Relaxed structures: P-3m1 Sb2Te(0001) on Fm-3m TaN(100)

3 cells of Sb2Te(0001) on 5 of TaN(100), with [11-20] along [001]; the film is strained by +1.7% and −2.1% in the plane and +0.6% along its normal. The learned potential PET-MAD placed the film on the substrate, for up to three pairs of terminations. DFT then relaxed up to 6 Å on each side of the interface, with the rest of the substrate held and the rest of the film rigid, and the same atoms of each slab alone.

The interface (30 N, 18 Sb, 30 Ta and 9 Te atoms), relaxed in r2SCAN+rVV10:
87
Lattice="3.1032 3.1032 0 -9.3095 6.2063 0 0 0 43.2" pbc="T T F"
N -3.381 3.003 6.989
N -0.277 3.003 6.989
N 2.826 3.003 6.989
N -6.484 6.106 6.989
N -3.381 6.106 6.989
Ta -1.831 1.448 7.35
Ta 1.273 1.448 7.35
Ta -4.934 4.551 7.35
Ta -1.831 4.551 7.35
Ta -4.934 7.654 7.35
Ta -3.341 3.025 9.275
Ta -0.238 3.025 9.275
Ta 2.865 3.025 9.275
Ta -6.444 6.128 9.275
Ta -3.341 6.128 9.275
N -1.789 1.476 9.526
N 1.314 1.476 9.526
N -4.892 4.58 9.526
N -1.789 4.58 9.526
N -4.892 7.683 9.526
N -3.404 3.011 11.53
N -0.301 3.011 11.53
N 2.802 3.011 11.53
N -6.507 6.114 11.53
N -3.404 6.114 11.53
Ta -1.844 1.462 11.741
Ta 1.259 1.462 11.741
Ta -4.947 4.565 11.741
Ta -1.844 4.565 11.741
Ta -4.947 7.668 11.741
Ta -0.08 0.126 13.734
Ta -3.081 3.172 13.692
Ta -0.014 3.194 13.722
Ta -6.193 6.25 13.723
Ta -3.153 6.316 13.73
N -4.643 4.708 13.948
N 1.533 1.61 13.974
N -1.579 1.659 14.021
N -1.58 4.751 14
N -4.721 7.871 13.955
N -3.096 3.209 15.937
N 2.897 3.228 15.995
N -6.189 6.168 15.982
N -3.251 6.28 15.987
N -0.062 3.101 16.063
Ta -4.686 4.567 16.137
Ta -1.572 4.765 16.241
Ta -7.8 7.705 16.203
Ta -4.829 7.905 16.154
Ta -1.742 1.638 16.251
Ta -6.337 6.362 18.131
Ta -3.258 3.122 18.217
N -4.726 4.833 18.241
Ta -3.05 6.215 18.232
Ta -6.212 9.262 18.241
Ta -0.168 3.213 18.304
N -4.594 7.746 18.307
N -1.62 1.549 18.423
N 1.384 1.666 18.403
N -1.694 4.628 18.502
Sb -4.873 3.616 20.81
Sb -5.733 8.581 21.031
Sb -0.415 3.213 21.311
Sb -6.171 5.885 22.101
Sb -1.125 0.813 22.8
Sb -2.234 4.814 22.834
Sb -3.035 2.422 24.884
Sb 1.252 1.459 25.005
Sb -3.917 6.648 24.978
Sb -0.486 3.195 26.503
Sb -4.623 4.229 26.503
Sb -5.658 8.367 26.503
Te 1.959 3.853 29.08
Te -2.179 4.888 29.08
Te -6.316 5.922 29.08
Sb 1.259 1.451 30.778
Sb -2.878 2.486 30.778
Sb -3.913 6.623 30.778
Te -0.507 3.219 32.705
Te -4.644 4.253 32.705
Te -5.679 8.391 32.705
Sb -1.217 0.835 34.675
Sb -2.252 4.973 34.675
Sb -6.389 6.007 34.675
Te 1.167 1.544 36.355
Te -2.971 2.579 36.355
Te -4.005 6.716 36.355

The strained slab of P-3m1 Sb2Te(0001) alone (18 Sb and 9 Te atoms), relaxed in r2SCAN+rVV10:
27
Lattice="3.1032 3.1032 0 -9.3095 6.2063 0 0 0 28.8" pbc="T T F"
Sb -1.236 2.967 6.755
Sb -5.374 4.003 6.751
Sb -6.407 8.138 6.752
Sb 1.165 3.669 8.281
Sb -2.974 4.706 8.28
Sb -7.111 5.739 8.281
Sb 0.45 1.283 10.624
Sb -0.585 5.42 10.623
Sb -4.722 6.455 10.624
Sb -1.291 3.024 12.146
Sb -5.428 4.058 12.146
Sb -6.463 8.195 12.146
Te 1.154 3.682 14.723
Te -2.984 4.716 14.723
Te -7.121 5.751 14.723
Sb 0.454 1.28 16.422
Sb -0.581 5.417 16.422
Sb -4.718 6.452 16.422
Te -1.312 3.047 18.348
Te -5.45 4.082 18.348
Te -6.484 8.219 18.348
Sb 1.081 3.767 20.318
Sb -3.057 4.801 20.318
Sb -7.194 5.835 20.318
Te 0.362 1.373 21.998
Te -0.673 5.51 21.998
Te -4.81 6.545 21.998

The interface (30 N, 18 Sb, 30 Ta and 9 Te atoms), relaxed in r2SCAN+rVV10:
87
Lattice="3.1032 3.1032 0 -9.3095 6.2063 0 0 0 43.2" pbc="T T F"
N -3.381 3.003 6.897
N -0.277 3.003 6.897
N 2.826 3.003 6.897
N -6.484 6.106 6.897
N -3.381 6.106 6.897
Ta -1.831 1.448 7.259
Ta 1.273 1.448 7.259
Ta -4.934 4.551 7.259
Ta -1.831 4.551 7.259
Ta -4.934 7.654 7.259
Ta -3.341 3.025 9.184
Ta -0.238 3.025 9.184
Ta 2.865 3.025 9.184
Ta -6.444 6.128 9.184
Ta -3.341 6.128 9.184
N -1.789 1.476 9.435
N 1.314 1.476 9.435
N -4.892 4.58 9.435
N -1.789 4.58 9.435
N -4.892 7.683 9.435
N -3.404 3.011 11.439
N -0.301 3.011 11.439
N 2.802 3.011 11.439
N -6.507 6.114 11.439
N -3.404 6.114 11.439
Ta -1.844 1.462 11.65
Ta 1.259 1.462 11.65
Ta -4.947 4.565 11.65
Ta -1.844 4.565 11.65
Ta -4.947 7.668 11.65
Ta 0.028 0.091 13.59
Ta -3.059 3.156 13.625
Ta 0.021 3.183 13.629
Ta -6.177 6.277 13.625
Ta -3.119 6.312 13.636
N -1.521 1.624 13.882
N 1.565 1.627 13.918
N -4.633 4.716 13.883
N -1.561 4.739 13.871
N -4.656 7.854 13.893
N -0.027 0.06 15.836
N -3.059 3.058 15.9
N -0.107 3.17 15.923
N -6.233 6.185 15.945
N -3.282 6.31 15.91
Ta -1.556 1.493 16.083
Ta 1.517 1.609 16.134
Ta -4.668 4.579 16.092
Ta -1.69 4.787 16.072
Ta -4.808 7.837 16.105
Ta -0.044 0.056 18.05
Ta 0.121 3.135 18.137
Ta -3.164 3.295 18.074
Ta -3.073 6.154 18.12
N -1.546 1.729 18.221
N -1.415 4.681 18.229
Ta -6.352 6.316 18.162
N -4.808 4.764 18.269
N -4.692 7.735 18.265
N 1.51 1.593 18.436
Te -2.992 4.933 20.908
Te 0.957 3.595 20.985
Te -6.938 5.934 21.078
Sb -0.657 5.372 22.704
Sb 0.564 1.376 22.77
Sb -4.667 6.5 22.804
Te -1.304 3.091 24.592
Te -5.35 4.187 24.655
Te -6.472 8.262 24.668
Sb 1.098 3.844 26.629
Sb -3.039 4.879 26.629
Sb -7.177 5.913 26.629
Te 0.398 1.441 28.327
Te -0.636 5.579 28.327
Te -4.774 6.613 28.327
Sb -1.295 3.134 30.904
Sb -5.433 4.169 30.904
Sb -6.467 8.306 30.904
Sb 1.096 3.846 32.418
Sb -3.042 4.881 32.418
Sb -7.179 5.915 32.418
Sb 0.384 1.467 34.735
Sb -0.651 5.604 34.735
Sb -4.788 6.639 34.735
Sb -1.364 3.209 36.254
Sb -5.501 4.243 36.254
Sb -6.536 8.381 36.254

The strained slab of P-3m1 Sb2Te(0001) alone (18 Sb and 9 Te atoms), relaxed in r2SCAN+rVV10:
27
Lattice="3.1032 3.1032 0 -9.3095 6.2063 0 0 0 28.8" pbc="T T F"
Te 0.777 3.984 6.775
Te -3.36 5.019 6.775
Te -7.498 6.053 6.773
Sb -5.091 6.756 8.449
Sb 0.082 1.583 8.45
Sb -0.953 5.721 8.45
Te -1.688 3.344 10.418
Te -5.826 4.378 10.418
Te -6.86 8.515 10.419
Sb 0.692 4.069 12.376
Sb -3.445 5.103 12.376
Sb -7.583 6.137 12.376
Te -0.008 1.665 14.074
Te -1.042 5.803 14.074
Te -5.18 6.837 14.074
Sb -1.701 3.358 16.651
Sb -5.839 4.393 16.651
Sb -6.873 8.53 16.651
Sb 0.69 4.071 18.165
Sb -3.448 5.105 18.165
Sb -7.586 6.139 18.165
Sb -0.023 1.691 20.481
Sb -1.057 5.829 20.481
Sb -5.195 6.863 20.481
Sb 2.368 2.399 22.001
Sb -1.77 3.433 22.001
Sb -5.907 4.467 22.001
